Relaxed surfaces of Ba5V3O13 (P63/m)

Miller indices refer to the conventional cell with roughly a = 10.4 Å, c = 7.9 Å. A slab's termination, or an adsorbate's site, needn't be the most stable one. Unless it was free, the lattice is the bulk crystal's, which may come from another functional.

A (0001) slab with H added as an adsorbate (Ba10HO26V6, net moment 1 μB), relaxed in r2SCAN+U with the first 17 atoms held:
43
Lattice="10.5142 0 0 -5.2571 9.1055 0 0 0 23.6878" pbc="T T F"
Ba -0.005 6.063 6.874
O -0.75 3.188 7.294
O 2.883 6.867 7.294
O -2.134 8.17 7.295
V -1.739 3.625 8.605
O 1.517 4.843 8.583
O -1.826 5.371 8.591
V 2.987 5.79 8.603
O 0.302 7.992 8.582
V -1.25 8.797 8.603
O 4.062 1.381 8.66
O 7.287 2.823 8.657
O 4.425 4.901 8.66
Ba 7.949 0.108 8.822
Ba 1.377 2.165 8.822
Ba 6.441 6.84 8.825
O 10.508 0.007 9.841
O -0.81 3.244 10.002
O 2.869 6.777 10.007
O -2.04 8.18 10
Ba 5.228 3.014 10.416
Ba -0.021 6.096 10.69
O 7.236 0.893 11.13
O 6.103 5.714 11.122
O 2.244 2.307 11.183
O 5.217 8.861 11.322
Ba -1.11 2.099 12.248
Ba -2.725 8.977 12.347
Ba 3.903 6.759 12.365
V 7.053 5.391 12.52
O -2.012 6.278 12.478
O 1.242 7.678 12.532
V 6.504 0.277 12.559
O 7.251 3.671 12.586
O 4.948 1.038 12.661
V 2.313 3.205 12.732
O 3.822 4.137 12.687
O 0.695 4.273 12.681
H 0.561 4.856 13.435
O 7.427 0.921 13.833
O 6.069 5.802 13.844
O 2.173 2.034 13.953
Ba 5.479 2.999 14.296
